Relaxed structures from a DFT study of these cases:
- W(CO)6 adsorbed on amorphous Al2O3 with 7.2 OH per nm²
- the reaction W(CO)6 → W(CO)5* + CO on amorphous Al2O3 with 7.2 OH per nm²

They can include metastable forms and reference structures, such as a clean host or a free molecule. Learned potentials proposed many of the starting structures, and made any amorphous part.

A slab (Al36C5H14O66W), relaxed in r2SCAN+rVV10 with the first 52 atoms held:
122
Lattice="10.3634 0 0 -0.0736 10.699 0 0 0 32.5" pbc="T T F"
H 0.559 4.656 6
H 9.607 0.713 6.198
H 5.632 10.403 6.731
O 0.467 5.129 6.828
O 9.748 10.666 6.761
H 9.216 6.821 7.071
O 5.081 10.394 7.52
H 5.85 3.325 7.611
H 1.074 0.032 7.696
O 8.667 6.339 7.703
O 9.895 2.857 7.856
O 7.309 9.059 7.923
O 7.394 1.112 8.008
O 5.21 2.731 8.013
O 2.407 3.369 8.13
Al 9.449 4.684 8.081
Al 1.776 5.05 8.104
O 2.843 6.349 8.106
Al 8.641 10.293 8.097
O 1.708 0.529 8.281
Al 1.059 2.227 8.485
Al 5.694 1.061 8.626
O 7.882 4.029 8.639
O 9.609 8.793 8.656
Al 8.473 2.212 8.85
Al 5.698 9.097 8.78
Al 8.071 7.672 8.858
O 3.776 9.044 9.201
Al 3.864 3.176 9.336
O 0.419 4.942 9.326
O 9.387 0.712 9.424
Al 3.141 7.388 9.432
O 4.031 1.361 9.509
O 6.329 7.542 9.528
Al 2.936 10.63 9.5
O 5.972 10.427 9.972
Al 6.879 4.149 10.114
O 0.801 2.328 10.245
O 5.134 4.168 10.174
Al 10.305 8.272 10.16
O 1.593 7.613 10.329
O 9.011 7.104 10.36
O 7.605 2.534 10.503
O 2.728 4.054 10.619
Al 0.226 0.58 10.739
O 4.096 6.629 10.674
Al 0.954 4.024 10.782
O 1.936 10.629 10.955
O 7.274 5.504 11.122
Al 5.875 6.843 11.183
O 9.971 9.604 11.252
Al 4.009 4.947 11.604
Al 5.884 10.117 11.636
Al 8.894 5.931 11.706
O 10.065 4.553 11.956
Al 8.009 1.813 12.087
Al 1.992 7.276 12.08
O 9.727 1.302 12.216
O 6.369 8.449 12.19
O 4.382 10.551 12.475
O 6.879 0.553 12.569
O 2.468 5.646 12.563
O 5.235 5.97 12.617
O 0.284 7.43 12.679
Al 2.554 10.394 12.698
O 4.477 3.607 12.811
Al 10.099 9.132 12.899
O 2.752 8.525 13.067
O 7.618 3.112 13.186
O 2.291 1.445 13.314
O 8.625 5.928 13.513
O 0.89 10.229 13.529
Al 0.378 1.21 13.728
Al 3.508 2.545 13.81
Al 6.011 3.354 13.789
Al 9.689 4.352 13.825
Al 7.07 8.518 13.871
Al 5.346 0.238 14.021
O 8.82 8.615 13.956
Al 2.253 5.397 14.295
Al 5.136 6.155 14.322
O 0.174 2.874 14.359
O 5.081 1.92 14.47
Al 9.961 7.053 14.476
O 0.552 5.515 14.562
O 2.573 3.714 14.812
O 6.494 7.153 14.794
O 6.604 10 14.769
H 1.629 3.339 14.865
O 6.036 4.726 14.923
O 3.492 6.546 14.872
Al 2.861 8.35 14.944
O 3.841 10.047 14.856
O 9.454 0.804 15.02
Al 7.643 5.645 15.098
O 1.003 8.043 15.208
O 8.634 4.165 15.363
Al 9.199 2.503 15.722
Al 8.002 10.633 15.705
H 3.818 10.193 15.82
O 8.848 6.762 15.945
H 0.83 8.381 16.1
O 7.635 1.593 16.325
H 8.522 7.611 16.325
O 3.154 8.633 16.658
O 8.245 9.334 16.815
H 6.909 1.898 16.873
O 3.717 1.464 17.027
O 10.161 2.741 17.203
H 2.942 8.003 17.344
H 10.208 3.686 17.374
H 8.859 9.401 17.547
C 2.721 1.589 17.602
O 0.537 9.33 17.96
C 0.644 10.468 18.169
W 1.055 1.66 18.734
C 1.642 3.476 19.498
C 9.746 1.59 19.93
O 2.05 4.436 19.973
C 2.109 0.841 20.179
O 8.834 1.494 20.614
O 2.728 0.361 21.026
